Relaxed structures: Cmcm TiSi2(010) on F-43m BAs(110)

4 cells of TiSi2(010) on 3 of BAs(110), with [10-1] along [001]; the film is strained by +1.3% and −4.6% in the plane and +1.1% along its normal. The learned potential PET-MAD placed the film on the substrate, for up to three pairs of terminations. DFT then relaxed up to 6 Å on each side of the interface, with the rest of the substrate held and the rest of the film rigid, and the same atoms of each slab alone.

The interface (42 As, 42 B, 32 Si and 16 Ti atoms), relaxed in r2SCAN+rVV10:
132
Lattice="0 4.7805 0 -10.1409 0 0 0 0 50.4" pbc="T T F"
As -6.764 1.116 7.362
As -3.384 1.116 7.362
As -0.003 1.116 7.362
B -8.454 2.119 7.889
B -5.073 2.119 7.889
B -1.693 2.119 7.889
As -8.451 3.611 9.203
As -5.071 3.611 9.203
As -1.69 3.611 9.203
B -6.762 4.776 9.188
B -3.381 4.776 9.188
B -0.001 4.776 9.188
As -10.138 1.188 10.889
As -6.758 1.188 10.889
As -3.378 1.188 10.889
B -8.448 2.383 10.906
B -5.068 2.383 10.906
B -1.688 2.383 10.906
B -6.761 0 12.581
B -3.38 0 12.581
B 0 0 12.581
As -8.451 3.585 12.581
As -5.07 3.585 12.581
As -1.69 3.585 12.581
As -6.761 1.195 14.271
As -3.38 1.195 14.271
As 0 1.195 14.271
B -8.451 2.39 14.271
B -5.07 2.39 14.271
B -1.69 2.39 14.271
B -6.761 0 15.962
B -3.38 0 15.962
B 0 0 15.962
As -8.451 3.585 15.962
As -5.07 3.585 15.962
As -1.69 3.585 15.962
As -6.761 1.195 17.652
As -3.38 1.195 17.652
As 0 1.195 17.652
B -8.451 2.39 17.652
B -5.07 2.39 17.652
B -1.69 2.39 17.652
B -6.761 0 19.342
B -3.38 0 19.342
B 0 0 19.342
As -8.451 3.585 19.342
As -5.07 3.585 19.342
As -1.69 3.585 19.342
As -6.761 1.195 21.032
As -3.38 1.195 21.032
As 0 1.195 21.032
B -8.451 2.39 21.032
B -5.07 2.39 21.032
B -1.69 2.39 21.032
B -6.761 0 22.722
B -3.38 0 22.722
B 0 0 22.722
As -8.451 3.585 22.722
As -5.07 3.585 22.722
As -1.69 3.585 22.722
As -6.761 1.195 24.412
As -3.38 1.195 24.412
As 0 1.195 24.412
B -8.451 2.39 24.412
B -5.07 2.39 24.412
B -1.69 2.39 24.412
B -3.38 0.002 26.113
B 0 0.001 26.11
As -8.446 3.586 26.092
As -5.075 3.584 26.097
As -1.69 3.593 26.075
B -6.761 4.778 26.1
B -1.686 2.379 27.732
As -10.134 1.205 27.811
As -6.763 1.177 27.812
As -3.381 1.205 27.821
B -8.443 2.375 27.752
B -5.08 2.375 27.764
As -1.678 3.654 29.299
As -8.537 3.507 29.48
As -4.994 3.526 29.482
B -6.776 4.749 29.461
B -10.124 0.099 29.564
B -3.381 0.088 29.569
Ti -9.313 1.738 31.449
Ti -4.192 1.736 31.469
Ti -6.755 4.022 31.51
Ti -1.694 4.29 31.588
Si -6.722 1.618 31.862
Si -1.718 1.881 32.021
Si -9.313 4.142 32.13
Si -4.201 4.146 32.123
Si -7.981 0.583 33.627
Si -5.508 2.888 33.604
Si -2.952 0.61 33.674
Si -0.443 2.951 33.71
Ti -5.498 0.531 34.332
Ti -0.405 0.57 34.312
Ti -8.026 2.957 34.304
Ti -2.953 2.978 34.347
Si -9.287 1.759 36.306
Si -6.754 1.755 36.316
Si -4.226 1.758 36.305
Si -1.69 1.763 36.326
Si -6.757 4.144 36.309
Si -4.224 4.148 36.328
Si -9.287 4.151 36.32
Si -1.684 4.155 36.317
Ti -8.024 0.564 38.315
Ti -2.954 0.564 38.315
Ti -5.489 2.954 38.315
Ti -0.419 2.954 38.315
Si -5.488 0.563 38.947
Si -0.417 0.563 38.947
Si -8.023 2.953 38.947
Si -2.953 2.953 38.947
Si -9.29 1.756 40.571
Si -4.219 1.756 40.571
Si -6.754 4.147 40.571
Si -1.684 4.147 40.571
Ti -6.754 1.756 41.102
Ti -1.684 1.756 41.102
Ti -9.289 4.147 41.102
Ti -4.219 4.147 41.102
Si -8.018 0.56 43.138
Si -5.492 0.561 43.146
Si -2.948 0.56 43.138
Si -0.422 0.561 43.146
Si -8.027 2.952 43.146
Si -5.483 2.95 43.138
Si -2.957 2.952 43.146
Si -0.412 2.95 43.138

The strained slab of Cmcm TiSi2(010) alone (32 Si and 16 Ti atoms), relaxed in r2SCAN+rVV10:
48
Lattice="0 4.7805 0 -10.1409 0 0 0 0 25.6" pbc="T T F"
Si -6.759 1.759 6.372
Si -1.689 1.759 6.375
Ti -9.294 1.758 6.886
Ti -4.225 1.758 6.886
Ti -6.76 4.149 6.955
Ti -1.69 4.149 6.956
Si -9.295 4.149 7.487
Si -4.225 4.149 7.487
Si -7.894 0.709 8.825
Si -2.824 0.709 8.825
Si -5.627 2.807 8.823
Si -0.556 2.807 8.823
Ti -5.421 0.482 9.685
Ti -0.35 0.482 9.685
Ti -8.099 3.034 9.685
Ti -3.029 3.034 9.685
Si -9.295 1.758 11.651
Si -6.76 1.758 11.662
Si -4.225 1.759 11.651
Si -1.69 1.758 11.662
Si -9.295 4.149 11.691
Si -6.76 4.149 11.666
Si -4.225 4.149 11.691
Si -1.69 4.149 11.666
Ti -8.028 0.563 13.692
Ti -2.958 0.563 13.692
Ti -5.493 2.953 13.692
Ti -0.422 2.953 13.692
Si -5.492 0.563 14.324
Si -0.421 0.563 14.324
Si -8.027 2.953 14.324
Si -2.956 2.953 14.324
Si -9.293 1.756 15.948
Si -4.223 1.756 15.948
Si -6.758 4.146 15.948
Si -1.688 4.146 15.948
Ti -6.758 1.756 16.479
Ti -1.687 1.756 16.479
Ti -9.293 4.146 16.479
Ti -4.223 4.146 16.479
Si -8.022 0.56 18.515
Si -5.496 0.561 18.523
Si -2.951 0.56 18.515
Si -0.425 0.561 18.523
Si -5.487 2.95 18.515
Si -0.416 2.95 18.515
Si -8.031 2.951 18.523
Si -2.961 2.951 18.523

The interface (42 As, 42 B, 32 Si and 16 Ti atoms), relaxed in r2SCAN+rVV10:
132
Lattice="0 4.7805 0 -10.1409 0 0 0 0 50.4" pbc="T T F"
As -6.764 1.116 7.149
As -3.384 1.116 7.149
As -0.003 1.116 7.149
B -8.454 2.119 7.676
B -5.073 2.119 7.676
B -1.693 2.119 7.676
As -8.451 3.611 8.99
As -5.071 3.611 8.99
As -1.69 3.611 8.99
B -6.762 4.776 8.975
B -3.381 4.776 8.975
B -0.001 4.776 8.975
As -10.138 1.188 10.676
As -6.758 1.188 10.676
As -3.378 1.188 10.676
B -8.448 2.383 10.693
B -5.068 2.383 10.693
B -1.688 2.383 10.693
B -6.761 0 12.369
B -3.38 0 12.369
B 0 0 12.369
As -8.451 3.585 12.369
As -5.07 3.585 12.369
As -1.69 3.585 12.369
As -6.761 1.195 14.059
As -3.38 1.195 14.059
As 0 1.195 14.059
B -8.451 2.39 14.059
B -5.07 2.39 14.059
B -1.69 2.39 14.059
B -6.761 0 15.749
B -3.38 0 15.749
B 0 0 15.749
As -8.451 3.585 15.749
As -5.07 3.585 15.749
As -1.69 3.585 15.749
As -6.761 1.195 17.439
As -3.38 1.195 17.439
As 0 1.195 17.439
B -8.451 2.39 17.439
B -5.07 2.39 17.439
B -1.69 2.39 17.439
B -6.761 0 19.129
B -3.38 0 19.129
B 0 0 19.129
As -8.451 3.585 19.129
As -5.07 3.585 19.129
As -1.69 3.585 19.129
As -6.761 1.195 20.819
As -3.38 1.195 20.819
As 0 1.195 20.819
B -8.451 2.39 20.819
B -5.07 2.39 20.819
B -1.69 2.39 20.819
B -6.761 0 22.509
B -3.38 0 22.509
B 0 0 22.509
As -8.451 3.585 22.509
As -5.07 3.585 22.509
As -1.69 3.585 22.509
As -6.761 1.195 24.2
As -3.38 1.195 24.2
As 0 1.195 24.2
B -8.451 2.39 24.2
B -5.07 2.39 24.2
B -1.69 2.39 24.2
B -6.761 0.019 25.922
As -8.447 3.583 25.895
As -5.075 3.583 25.894
As -1.69 3.598 25.868
B -10.133 4.769 25.869
B -3.389 4.769 25.868
As -3.355 1.18 27.544
As -0.027 1.18 27.547
B -1.691 2.343 27.475
B -8.491 2.39 27.59
B -5.031 2.391 27.587
As -6.761 1.222 27.651
B -3.214 0.034 29.248
As -4.981 3.651 29.248
B -0.17 0.031 29.252
As -1.692 3.367 29.261
As -8.539 3.654 29.251
B -6.759 4.77 29.332
Si -1.694 0.768 30.591
Si -6.752 0.666 31.246
Si -9.225 2.922 31.416
Si -4.286 2.928 31.414
Ti -9.323 0.555 32.129
Ti -4.183 0.557 32.131
Ti -1.686 2.959 32.082
Ti -6.753 3.026 32.209
Si -8.028 1.788 34.117
Si -5.48 1.789 34.112
Si -2.946 1.779 34.086
Si -0.424 1.777 34.078
Si -8.032 4.181 34.13
Si -5.475 4.18 34.135
Si -2.938 4.168 34.085
Si -0.427 4.165 34.092
Ti -1.684 0.585 36.148
Ti -6.754 0.588 36.168
Ti -9.302 2.975 36.155
Ti -4.208 2.977 36.156
Si -9.29 0.586 36.747
Si -4.22 0.586 36.747
Si -6.755 2.977 36.747
Si -1.685 2.977 36.747
Si -8.021 1.78 38.344
Si -2.95 1.78 38.344
Si -5.486 4.17 38.344
Si -0.415 4.17 38.344
Ti -5.485 1.779 38.931
Ti -0.415 1.779 38.931
Ti -8.02 4.169 38.931
Ti -2.95 4.169 38.931
Si -9.287 0.588 40.947
Si -6.754 0.589 40.935
Si -4.217 0.588 40.947
Si -1.683 0.589 40.935
Si -9.289 2.98 40.935
Si -6.752 2.979 40.947
Si -4.218 2.98 40.935
Si -1.682 2.979 40.947
Ti -8.024 1.783 42.909
Ti -2.953 1.783 42.909
Ti -5.489 4.173 42.909
Ti -0.418 4.173 42.909
Si -5.488 1.782 43.551
Si -0.417 1.782 43.551
Si -8.023 4.173 43.551
Si -2.952 4.173 43.551

The strained slab of Cmcm TiSi2(010) alone (32 Si and 16 Ti atoms), relaxed in r2SCAN+rVV10:
48
Lattice="0 4.7805 0 -10.1409 0 0 0 0 25.6" pbc="T T F"
Si -6.765 0.597 6.859
Si -1.695 0.597 6.859
Si -9.3 2.987 6.859
Si -4.23 2.987 6.86
Ti -9.3 0.597 7.398
Ti -4.23 0.597 7.399
Ti -6.765 2.987 7.398
Ti -1.695 2.988 7.398
Si -8.033 1.793 9.378
Si -5.497 1.793 9.379
Si -2.962 1.793 9.378
Si -0.427 1.793 9.379
Si -8.033 4.183 9.379
Si -5.498 4.183 9.378
Si -2.962 4.183 9.379
Si -0.427 4.183 9.378
Ti -6.765 0.598 11.391
Ti -1.695 0.598 11.391
Ti -9.3 2.988 11.391
Ti -4.23 2.988 11.391
Si -9.301 0.598 12.009
Si -4.23 0.598 12.009
Si -6.766 2.988 12.009
Si -1.695 2.988 12.009
Si -8.031 1.791 13.606
Si -2.961 1.791 13.606
Si -5.496 4.182 13.606
Si -0.426 4.182 13.606
Ti -5.495 1.791 14.193
Ti -0.425 1.791 14.193
Ti -8.031 4.181 14.193
Ti -2.96 4.181 14.193
Si -9.298 0.6 16.208
Si -6.764 0.601 16.197
Si -4.228 0.6 16.208
Si -1.694 0.601 16.197
Si -9.299 2.991 16.197
Si -6.763 2.99 16.208
Si -4.229 2.991 16.197
Si -1.692 2.99 16.208
Ti -8.034 1.794 18.171
Ti -2.964 1.794 18.171
Ti -5.499 4.184 18.171
Ti -0.428 4.184 18.171
Si -5.498 1.794 18.813
Si -0.428 1.794 18.813
Si -8.033 4.184 18.813
Si -2.963 4.184 18.813

The interface (42 As, 42 B, 32 Si and 16 Ti atoms), relaxed in r2SCAN+rVV10:
132
Lattice="0 4.7805 0 -10.1409 0 0 0 0 50.4" pbc="T T F"
As -6.764 1.116 7.364
As -3.384 1.116 7.364
As -0.003 1.116 7.364
B -8.454 2.119 7.891
B -5.073 2.119 7.891
B -1.693 2.119 7.891
As -8.451 3.611 9.205
As -5.071 3.611 9.205
As -1.69 3.611 9.205
B -6.762 4.776 9.19
B -3.381 4.776 9.19
B -0.001 4.776 9.19
As -10.138 1.188 10.891
As -6.758 1.188 10.891
As -3.378 1.188 10.891
B -8.448 2.383 10.908
B -5.068 2.383 10.908
B -1.688 2.383 10.908
B -6.761 0 12.583
B -3.38 0 12.583
B 0 0 12.583
As -8.451 3.585 12.583
As -5.07 3.585 12.583
As -1.69 3.585 12.583
As -6.761 1.195 14.274
As -3.38 1.195 14.274
As 0 1.195 14.274
B -8.451 2.39 14.274
B -5.07 2.39 14.274
B -1.69 2.39 14.274
B -6.761 0 15.964
B -3.38 0 15.964
B 0 0 15.964
As -8.451 3.585 15.964
As -5.07 3.585 15.964
As -1.69 3.585 15.964
As -6.761 1.195 17.654
As -3.38 1.195 17.654
As 0 1.195 17.654
B -8.451 2.39 17.654
B -5.07 2.39 17.654
B -1.69 2.39 17.654
B -6.761 0 19.344
B -3.38 0 19.344
B 0 0 19.344
As -8.451 3.585 19.344
As -5.07 3.585 19.344
As -1.69 3.585 19.344
As -6.761 1.195 21.034
As -3.38 1.195 21.034
As 0 1.195 21.034
B -8.451 2.39 21.034
B -5.07 2.39 21.034
B -1.69 2.39 21.034
B -6.761 0 22.724
B -3.38 0 22.724
B 0 0 22.724
As -8.451 3.585 22.724
As -5.07 3.585 22.724
As -1.69 3.585 22.724
As -6.761 1.195 24.414
As -3.38 1.195 24.414
As 0 1.195 24.414
B -8.451 2.39 24.414
B -5.07 2.39 24.414
B -1.69 2.39 24.414
B -10.138 0.002 26.106
B -6.767 0.003 26.107
As -8.454 3.595 26.096
As -5.07 3.587 26.091
As -1.694 3.583 26.094
B -3.383 4.769 26.099
B -5.065 2.348 27.741
B -1.702 2.336 27.739
As -10.139 1.213 27.788
As -6.769 1.229 27.783
As -3.385 1.158 27.8
B -8.456 2.413 27.789
As -1.676 3.53 29.377
As -5.106 3.564 29.369
As -8.44 3.691 29.432
B -0.071 0.027 29.454
B -6.694 0.073 29.455
B -3.378 4.713 29.494
Si -3.459 0.6 31.443
Si -0.505 0.687 31.381
Si -6.051 0.57 31.45
Si -8.457 2.923 31.704
Si -5.75 2.895 31.659
Si -0.919 2.97 31.703
Si -3.332 2.921 31.922
Si -8.376 0.583 32.003
Ti -4.646 4.169 33.643
Ti -2.075 1.719 33.693
Ti -7.105 1.799 33.734
Ti -9.738 4.132 33.671
Si -9.683 1.745 34.314
Si -4.604 1.783 34.297
Si -2.103 4.109 34.317
Si -7.169 4.18 34.342
Si -5.875 0.571 35.923
Si -0.831 0.559 35.914
Si -3.362 2.948 35.923
Si -8.435 2.953 35.932
Ti -8.429 0.562 36.526
Ti -3.359 0.562 36.526
Ti -5.894 2.952 36.526
Ti -0.824 2.952 36.526
Si -9.699 1.758 38.515
Si -7.162 1.758 38.52
Si -4.628 1.758 38.515
Si -2.092 1.758 38.52
Si -9.697 4.148 38.52
Si -7.163 4.149 38.515
Si -4.627 4.148 38.52
Si -2.093 4.149 38.515
Ti -5.895 0.561 40.476
Ti -0.825 0.561 40.476
Ti -8.431 2.952 40.476
Ti -3.36 2.952 40.476
Si -8.43 0.563 41.206
Si -3.359 0.563 41.206
Si -5.895 2.953 41.206
Si -0.824 2.953 41.206
Si -7.161 1.76 42.945
Si -2.091 1.76 42.945
Si -9.697 4.15 42.945
Si -4.626 4.15 42.945
Ti -9.697 1.76 43.144
Ti -4.626 1.76 43.144
Ti -7.162 4.15 43.144
Ti -2.091 4.15 43.144

The strained slab of Cmcm TiSi2(010) alone (32 Si and 16 Ti atoms), relaxed in r2SCAN+rVV10:
48
Lattice="0 4.7805 0 -10.1409 0 0 0 0 25.6" pbc="T T F"
Si -8.438 0.544 7.03
Si -5.903 0.543 6.986
Si -3.367 0.543 7.031
Si -0.832 0.543 6.986
Si -8.438 2.933 6.987
Si -5.903 2.933 7.032
Si -3.368 2.933 6.987
Si -0.832 2.934 7.032
Ti -7.17 1.738 9.119
Ti -2.1 1.738 9.119
Ti -9.705 4.129 9.119
Ti -4.635 4.129 9.119
Si -9.705 1.738 9.604
Si -4.635 1.738 9.604
Si -7.17 4.129 9.604
Si -2.1 4.129 9.604
Si -5.903 0.543 11.246
Si -0.832 0.543 11.246
Si -8.438 2.933 11.246
Si -3.368 2.933 11.246
Ti -8.438 0.543 11.906
Ti -3.367 0.543 11.906
Ti -5.903 2.933 11.906
Ti -0.832 2.933 11.906
Si -9.707 1.739 13.895
Si -7.171 1.739 13.9
Si -4.637 1.739 13.895
Si -2.1 1.739 13.9
Si -9.706 4.129 13.9
Si -7.172 4.13 13.895
Si -4.636 4.129 13.9
Si -2.102 4.13 13.895
Ti -5.904 0.542 15.856
Ti -0.834 0.542 15.856
Ti -8.439 2.933 15.856
Ti -3.369 2.933 15.856
Si -8.439 0.544 16.586
Si -3.368 0.544 16.586
Si -5.903 2.934 16.586
Si -0.833 2.934 16.586
Si -7.17 1.741 18.325
Si -2.1 1.741 18.325
Si -9.705 4.131 18.325
Si -4.635 4.131 18.325
Ti -9.706 1.741 18.524
Ti -4.635 1.741 18.524
Ti -7.17 4.131 18.524
Ti -2.1 4.131 18.524
